Relaxed structures from a DFT study of Co on Ti's site at the stacking fault on (001) in TiSi2 (Fddd)

They can include metastable forms and reference structures, such as a clean host or a free molecule. Learned potentials proposed many of the starting structures, and made any amorphous part.

A guest at one site (CoSi72Ti35, net moment 0.5 μB), relaxed in r2SCAN:
108
Lattice="7.1151 4.1322 0 -7.1573 4.1322 0 -1.1788 -2.0661 25.6527" pbc="T T T"
Si 1.157 0.672 1.028
Ti -1.199 2.066 1.003
Ti 3.549 2.071 1.002
Si -3.557 3.459 1.029
Si 1.211 3.466 1.01
Si 5.958 3.451 1.008
Si -1.244 4.812 1.008
Si 3.506 4.796 1.01
Ti 1.169 6.194 1.003
Si 0.015 1.394 3.147
Si -2.416 2.736 3.147
Ti -4.78 4.129 3.145
Ti -0.022 4.13 3.14
Ti 4.736 4.13 3.141
Si -2.386 5.525 3.142
Si -0.056 6.868 3.142
Si 2.337 2.732 3.151
Si 2.378 5.528 3.151
Ti -0.001 -0.003 5.276
Si -2.362 1.384 5.277
Si 2.399 1.387 5.276
Si -4.798 2.739 5.276
Si -0.038 2.742 5.277
Si 4.715 2.74 5.276
Ti -2.397 4.132 5.277
Ti 2.359 4.13 5.282
Si -0.001 5.518 5.275
Si -1.231 0.67 7.415
Ti -3.58 2.062 7.397
Ti 1.178 2.063 7.396
Si -5.928 3.457 7.414
Si -1.168 3.456 7.415
Si 3.59 3.455 7.414
Si -3.63 4.802 7.415
Si 1.126 4.804 7.414
Ti -1.222 6.195 7.398
Si 1.151 0.687 9.555
Ti -1.198 2.063 9.567
Ti 3.56 2.063 9.566
Si -3.551 3.437 9.556
Si 1.207 3.435 9.555
Si 5.967 3.437 9.556
Si -1.247 4.821 9.557
Si 3.51 4.821 9.556
Ti 1.159 6.197 9.565
Si 0.018 1.328 11.71
Si -2.416 2.799 11.71
Si 2.343 2.801 11.708
Ti -4.778 4.13 11.687
Ti -0.019 4.13 11.687
Ti 4.738 4.13 11.686
Si -2.381 5.463 11.71
Si 2.374 5.463 11.711
Si -0.056 6.933 11.709
Si -1.214 0.739 13.863
Ti -3.582 2.068 13.891
Ti 1.178 2.07 13.886
Si -5.943 3.397 13.867
Si -1.184 3.395 13.867
Si 3.569 3.396 13.864
Si -3.619 4.872 13.864
Si 1.14 4.871 13.866
Ti -1.221 6.202 13.89
Ti -0.003 0.002 16.011
Si -2.35 1.375 16.018
Si 2.412 1.374 16.016
Si -4.813 2.764 16.025
Si -0.055 2.765 16.016
Si 4.705 2.765 16.019
Ti -2.403 4.135 16.005
Ti 2.357 4.136 16.011
Si 0.01 5.51 16.024
Si -2.436 2.742 18.142
Si -2.365 5.528 18.142
Ti -2.378 0.004 18.187
Si -4.733 1.401 18.164
Si 0.047 1.402 18.163
Si -7.182 2.736 18.164
Si 2.311 2.737 18.162
Ti -4.777 4.148 18.191
Ti -0.021 4.124 18.191
Si -1.126 -0.649 20.289
Si -3.63 0.655 20.29
Ti -5.958 2.068 20.326
Ti -1.215 2.056 20.28
Ti 3.57 2.079 20.28
Si -3.571 3.454 20.283
Si -1.229 4.818 20.283
Si 1.14 0.707 20.359
Si 1.217 3.43 20.358
Si -1.239 0.663 22.414
Ti -3.578 2.072 22.417
Co 1.179 2.068 22.424
Si -5.944 3.441 22.441
Si -1.2 3.465 22.388
Si 3.596 3.471 22.414
Si -3.598 4.805 22.388
Si 1.147 4.826 22.44
Ti -1.217 6.197 22.417
Ti -0.018 -0.007 24.548
Si -2.325 1.408 24.542
Si 2.382 1.421 24.475
Si -4.788 2.749 24.549
Si -0.024 2.712 24.475
Si 4.683 2.726 24.541
Ti -2.402 4.131 24.503
Ti 2.374 4.137 24.548
Si -0.011 5.515 24.549

A guest at one site (CoSi72Ti35, net moment 0.3 μB), relaxed in r2SCAN:
108
Lattice="7.1151 4.1322 0 -7.1573 4.1322 0 -1.1788 -2.0661 25.6527" pbc="T T T"
Si 1.16 0.672 1.023
Ti -1.199 2.067 1.026
Ti 3.558 2.066 1.025
Si -3.561 3.458 1.023
Si 1.199 3.458 1.023
Si 5.955 3.457 1.022
Si -1.241 4.806 1.023
Si 3.516 4.806 1.022
Ti 1.158 6.199 1.022
Si 0.018 1.39 3.16
Si -2.419 2.739 3.161
Si 2.34 2.739 3.16
Ti -4.779 4.13 3.159
Ti -0.023 4.13 3.159
Ti 4.735 4.131 3.156
Si -2.381 5.523 3.16
Si 2.376 5.524 3.159
Si -0.06 6.871 3.159
Ti 0.001 -0.001 5.296
Si -2.359 1.388 5.292
Si 2.397 1.389 5.296
Si -4.799 2.738 5.293
Si -0.038 2.739 5.295
Si 4.715 2.739 5.292
Ti -2.399 4.132 5.297
Ti 2.359 4.131 5.294
Si 0 5.52 5.292
Si -1.232 0.677 7.434
Ti -3.579 2.059 7.416
Ti 1.178 2.062 7.422
Si -5.923 3.455 7.433
Si -1.167 3.456 7.435
Si 3.591 3.45 7.434
Si -3.632 4.806 7.436
Si 1.127 4.805 7.433
Ti -1.22 6.2 7.414
Si 1.14 0.677 9.574
Ti -1.183 2.07 9.596
Ti 3.548 2.059 9.597
Si -3.547 3.431 9.564
Si 1.226 3.449 9.573
Si 5.962 3.448 9.574
Si -1.247 4.827 9.564
Si 3.516 4.808 9.575
Ti 1.162 6.196 9.591
Si -2.41 2.773 11.708
Ti -4.778 4.11 11.689
Ti -0.016 4.147 11.687
Ti 4.739 4.128 11.72
Si 2.368 5.424 11.717
Si -2.384 5.487 11.708
Si -0.049 6.968 11.714
Si 0.05 1.334 11.78
Si 2.311 2.795 11.78
Si -1.185 3.431 13.838
Si -3.614 4.836 13.836
Si -1.229 0.702 13.874
Ti -3.581 2.071 13.883
Co 1.175 2.074 13.87
Si -5.945 3.349 13.864
Si 3.582 3.436 13.877
Si 1.142 4.914 13.862
Ti -1.222 6.201 13.882
Si 2.384 1.42 15.932
Si -0.031 2.719 15.936
Ti -0.016 -0.007 16.001
Si -2.326 1.397 16.005
Si 4.68 2.743 16.005
Si -4.809 2.77 16.002
Ti -2.403 4.133 15.955
Ti 2.369 4.143 16.002
Si 0.006 5.501 16
Ti -2.379 0.002 18.141
Si -4.725 1.399 18.145
Si 0.039 1.399 18.136
Si -7.193 2.738 18.145
Si 2.317 2.736 18.136
Si -2.431 2.75 18.128
Ti -4.788 4.144 18.137
Ti -0.012 4.127 18.138
Si -2.37 5.52 18.127
Si -1.161 -0.671 20.272
Si -3.597 0.677 20.273
Si 1.156 0.672 20.276
Ti -5.959 2.067 20.268
Ti -1.203 2.067 20.266
Ti 3.558 2.066 20.267
Si -3.562 3.462 20.266
Si 1.2 3.464 20.277
Si -1.239 4.807 20.266
Si -1.216 0.677 22.405
Ti -3.576 2.069 22.406
Ti 1.18 2.068 22.412
Si -5.94 3.459 22.404
Si -1.179 3.46 22.403
Si 3.573 3.458 22.404
Si -3.621 4.807 22.403
Si 1.138 4.807 22.404
Ti -1.224 6.198 22.405
Ti -0.002 0.001 24.539
Si -2.359 1.393 24.542
Si 2.398 1.391 24.542
Si -4.797 2.74 24.542
Si -0.042 2.741 24.541
Si 4.717 2.741 24.541
Ti -2.401 4.132 24.54
Ti 2.356 4.132 24.538
Si -0.004 5.527 24.541

A guest at one site (CoSi72Ti35, net moment 0.4 μB), relaxed in r2SCAN:
108
Lattice="7.1151 4.1322 0 -7.1573 4.1322 0 -1.1788 -2.0661 25.6527" pbc="T T T"
Si 1.161 0.674 1.018
Ti -1.199 2.066 1.02
Ti 3.559 2.067 1.02
Si -3.559 3.455 1.019
Si 1.197 3.457 1.018
Si 5.955 3.457 1.018
Si -1.24 4.807 1.018
Si 3.518 4.807 1.018
Ti 1.158 6.198 1.021
Ti -0.021 4.132 3.15
Si 0.018 1.391 3.154
Si -2.417 2.741 3.154
Si 2.341 2.739 3.154
Ti -4.78 4.13 3.151
Ti 4.736 4.13 3.151
Si -2.382 5.522 3.154
Si 2.375 5.522 3.155
Si -0.059 6.872 3.155
Ti 0.001 0.001 5.287
Si -2.359 1.388 5.287
Si 2.398 1.387 5.284
Si -4.796 2.74 5.286
Si -0.043 2.74 5.285
Si 4.717 2.74 5.286
Ti -2.399 4.131 5.288
Ti 2.357 4.13 5.287
Si -0.002 5.519 5.285
Si -1.231 0.672 7.426
Ti -3.58 2.063 7.412
Ti 1.178 2.064 7.406
Si -5.927 3.457 7.426
Si -1.168 3.455 7.425
Si 3.59 3.457 7.424
Si -3.633 4.802 7.426
Si 1.127 4.803 7.424
Ti -1.222 6.195 7.408
Si 1.149 0.689 9.564
Ti -1.198 2.065 9.582
Ti 3.559 2.065 9.582
Si -3.554 3.437 9.572
Si 1.206 3.435 9.566
Si 5.965 3.438 9.564
Si -1.246 4.821 9.566
Si 3.512 4.819 9.572
Ti 1.158 6.196 9.579
Si 0.018 1.309 11.718
Si -2.422 2.791 11.724
Si 2.342 2.801 11.711
Ti -4.79 4.134 11.708
Ti -0.02 4.131 11.705
Ti 4.748 4.127 11.709
Si -2.383 5.463 11.711
Si 2.38 5.471 11.725
Si -0.057 6.953 11.715
Si -1.165 0.734 13.928
Ti -3.58 2.07 13.925
Ti 1.179 2.088 13.884
Si -5.995 3.4 13.93
Si -1.19 3.369 13.86
Si 3.584 3.403 13.87
Si -3.63 4.864 13.868
Si 1.144 4.899 13.858
Ti -1.224 6.182 13.882
Co -0.002 -0.001 16.021
Si -2.373 1.37 16.032
Si 2.427 1.393 16.008
Si 4.684 2.746 16.009
Si -4.79 2.768 16.032
Si -0.037 2.797 15.991
Ti -2.404 4.129 16
Ti 2.355 4.137 16
Si -0.009 5.477 15.991
Si -4.741 1.39 18.148
Si 0.042 1.369 18.068
Si -2.415 2.746 18.149
Si 2.297 2.719 18.145
Si -7.199 2.767 18.071
Ti -0.019 4.135 18.135
Si -2.338 5.551 18.144
Ti -2.387 -0.01 18.164
Ti -4.766 4.148 18.164
Si -1.145 -0.67 20.271
Si -3.6 0.68 20.288
Si 1.147 0.674 20.269
Ti -5.959 2.077 20.254
Ti -1.199 2.056 20.255
Ti 3.557 2.066 20.26
Si -3.555 3.456 20.288
Si 1.196 3.462 20.27
Si -1.236 4.808 20.27
Si -1.225 0.675 22.406
Ti -3.577 2.068 22.411
Ti 1.181 2.068 22.404
Si -5.931 3.459 22.406
Si -1.179 3.455 22.398
Si 3.579 3.457 22.403
Si -3.62 4.809 22.403
Si 1.138 4.812 22.398
Ti -1.219 6.2 22.405
Ti 0 -0.001 24.54
Si -2.358 1.392 24.54
Si 2.396 1.392 24.54
Si -4.799 2.74 24.539
Si -0.039 2.739 24.538
Si 4.72 2.741 24.54
Ti -2.398 4.132 24.534
Ti 2.356 4.132 24.535
Si 0 5.526 24.539

A guest at one site (CoSi72Ti35, net moment 0.3 μB), relaxed in r2SCAN:
108
Lattice="7.1151 4.1322 0 -7.1573 4.1322 0 -1.1788 -2.0661 25.6527" pbc="T T T"
Si 1.162 0.676 1.016
Ti -1.198 2.067 1.016
Ti 3.558 2.066 1.022
Si -3.56 3.458 1.016
Si 1.199 3.456 1.014
Si 5.953 3.455 1.016
Si -1.243 4.807 1.015
Si 3.516 4.805 1.016
Ti 1.156 6.196 1.016
Ti -4.78 4.131 3.148
Ti -0.022 4.13 3.149
Ti 4.735 4.13 3.147
Si 0.017 1.39 3.152
Si -2.416 2.738 3.153
Si 2.339 2.74 3.151
Si -2.383 5.522 3.151
Si 2.373 5.524 3.152
Si -0.059 6.872 3.152
Ti 0 -0.001 5.286
Si -2.361 1.388 5.283
Si 2.397 1.387 5.284
Si -4.798 2.739 5.283
Si -0.04 2.74 5.284
Si 4.716 2.741 5.282
Ti -2.4 4.131 5.284
Ti 2.357 4.132 5.283
Si -0.003 5.519 5.282
Si -1.232 0.672 7.423
Ti -3.58 2.065 7.407
Ti 1.178 2.063 7.407
Si -5.925 3.457 7.423
Si -1.169 3.457 7.422
Si 3.588 3.458 7.422
Si -3.632 4.803 7.422
Si 1.127 4.803 7.422
Ti -1.223 6.196 7.404
Si 1.153 0.686 9.567
Ti -1.198 2.065 9.577
Ti 3.558 2.066 9.576
Si -3.55 3.441 9.567
Si 1.208 3.438 9.563
Si 5.967 3.438 9.564
Si -1.253 4.821 9.564
Si 3.51 4.821 9.563
Ti 1.16 6.195 9.576
Si 0.02 1.33 11.721
Si -2.418 2.801 11.72
Si 2.338 2.8 11.722
Ti -4.778 4.13 11.702
Ti -0.017 4.134 11.693
Ti 4.734 4.128 11.694
Si -2.38 5.463 11.72
Si 2.38 5.463 11.723
Si -0.059 6.932 11.719
Si -1.222 0.738 13.86
Ti -3.58 2.086 13.906
Ti 1.178 2.052 13.906
Si -5.944 3.379 13.875
Si -1.181 3.397 13.86
Si 3.559 3.395 13.877
Si -3.614 4.89 13.874
Si 1.154 4.871 13.874
Ti -1.222 6.202 13.903
Ti -0.019 -0.007 15.998
Si -2.368 1.37 16.007
Si 4.679 2.734 16.016
Si -0.035 2.771 16.007
Ti -2.385 4.143 15.999
Ti 2.355 4.134 16.047
Si 0.034 5.537 16.014
Si 2.427 1.352 16.074
Si -4.828 2.786 16.075
Si 0.012 1.396 18.12
Si -2.41 2.742 18.12
Si -2.342 5.54 18.15
Ti -2.377 0.004 18.164
Si -4.74 1.375 18.173
Si -7.213 2.728 18.151
Si 2.343 2.762 18.174
Co -4.778 4.135 18.157
Ti -0.018 4.135 18.164
Si 1.176 0.646 20.205
Ti -1.201 2.066 20.239
Si -3.574 3.491 20.205
Si -1.12 -0.66 20.28
Si -3.584 0.688 20.285
Ti -5.973 2.061 20.285
Ti 3.574 2.071 20.285
Si 1.187 3.447 20.285
Si -1.278 4.796 20.279
Si -1.222 0.68 22.397
Ti -3.588 2.073 22.39
Ti 1.191 2.061 22.391
Si -5.925 3.469 22.4
Si -1.178 3.454 22.396
Si 3.578 3.462 22.419
Si -3.63 4.797 22.4
Si 1.136 4.804 22.418
Ti -1.22 6.199 22.395
Ti -0.001 -0.001 24.532
Si -2.361 1.395 24.531
Si 2.401 1.398 24.541
Si -4.801 2.733 24.541
Si -0.038 2.736 24.531
Si 4.72 2.738 24.538
Ti -2.4 4.131 24.532
Ti 2.357 4.131 24.538
Si -0.003 5.527 24.538

A guest at one site (CoSi72Ti35, net moment 0.5 μB), relaxed in r2SCAN:
108
Lattice="7.1151 4.1322 0 -7.1573 4.1322 0 -1.1788 -2.0661 25.6527" pbc="T T T"
Si 1.144 0.702 0.952
Ti -1.213 2.054 1.029
Ti 3.573 2.078 1.029
Si 1.215 3.429 0.951
Si -3.571 3.452 1.025
Si 5.986 3.479 1.017
Si -1.227 4.81 1.025
Si 3.486 4.784 1.017
Ti 1.159 6.198 0.984
Si 0.03 1.395 3.144
Si 2.328 2.732 3.142
Ti -4.779 4.141 3.129
Ti -0.022 4.12 3.129
Ti 4.735 4.13 3.129
Si 2.372 5.529 3.141
Si -0.057 6.866 3.141
Si -2.421 2.739 3.162
Si -2.379 5.522 3.161
Ti 0.001 -0.002 5.275
Si -2.358 1.383 5.274
Si 2.405 1.386 5.278
Si -4.8 2.743 5.27
Si -0.048 2.74 5.278
Si 4.714 2.743 5.274
Ti -2.399 4.131 5.28
Ti 2.358 4.131 5.273
Si 0 5.515 5.27
Si -1.228 0.671 7.413
Ti -3.58 2.062 7.393
Ti 1.178 2.062 7.398
Si -5.924 3.458 7.412
Si -1.167 3.457 7.413
Si 3.585 3.456 7.412
Si -3.633 4.803 7.413
Si 1.127 4.801 7.411
Ti -1.22 6.196 7.393
Si 1.153 0.688 9.554
Ti -1.198 2.063 9.562
Ti 3.558 2.065 9.563
Si -3.553 3.433 9.554
Si 1.208 3.437 9.552
Si 5.965 3.436 9.553
Si -1.246 4.823 9.553
Si 3.509 4.82 9.553
Ti 1.159 6.195 9.565
Si 0.019 1.331 11.708
Si -2.414 2.799 11.706
Si 2.341 2.801 11.707
Ti -4.778 4.129 11.682
Ti -0.02 4.131 11.681
Ti 4.737 4.129 11.683
Si -2.383 5.462 11.708
Si 2.375 5.46 11.71
Si -0.057 6.933 11.707
Si -1.219 0.74 13.86
Ti -3.58 2.069 13.886
Ti 1.177 2.069 13.888
Si -5.942 3.398 13.863
Si -1.185 3.398 13.861
Si 3.572 3.399 13.863
Si -3.618 4.868 13.861
Si 1.14 4.867 13.861
Ti -1.223 6.202 13.887
Ti -0.003 0.003 16.001
Si -2.349 1.378 16.017
Si 2.402 1.375 16.016
Si -4.81 2.763 16.018
Si -0.053 2.761 16.016
Si 4.71 2.766 16.015
Ti -2.403 4.133 16.007
Ti 2.356 4.136 16.007
Si 0.006 5.51 16.015
Ti -2.379 0.003 18.177
Si -4.728 1.399 18.163
Si 0.036 1.403 18.153
Si -7.195 2.735 18.152
Si -2.43 2.737 18.163
Si 2.327 2.738 18.157
Ti -4.779 4.135 18.179
Ti -0.02 4.136 18.171
Si -2.369 5.531 18.156
Si -1.147 -0.663 20.297
Si -3.601 0.686 20.301
Si 1.146 0.67 20.297
Ti -5.969 2.073 20.306
Ti -1.191 2.061 20.307
Ti 3.557 2.068 20.305
Si -3.555 3.452 20.3
Si 1.202 3.461 20.28
Si -1.244 4.808 20.279
Ti 1.198 2.074 22.414
Si -1.192 3.451 22.41
Si 3.612 3.474 22.419
Si -3.654 4.792 22.418
Si 1.151 4.818 22.411
Ti -1.237 6.195 22.413
Si -1.203 0.647 22.486
Ti -3.576 2.069 22.459
Si -5.952 3.488 22.486
Co 0.001 -0.001 24.548
Si 2.42 1.404 24.547
Si 4.698 2.73 24.546
Si -0.033 2.759 24.52
Ti -2.398 4.127 24.544
Ti 2.354 4.136 24.544
Si -0.009 5.507 24.521
Si -2.379 1.394 24.573
Si -4.777 2.737 24.572
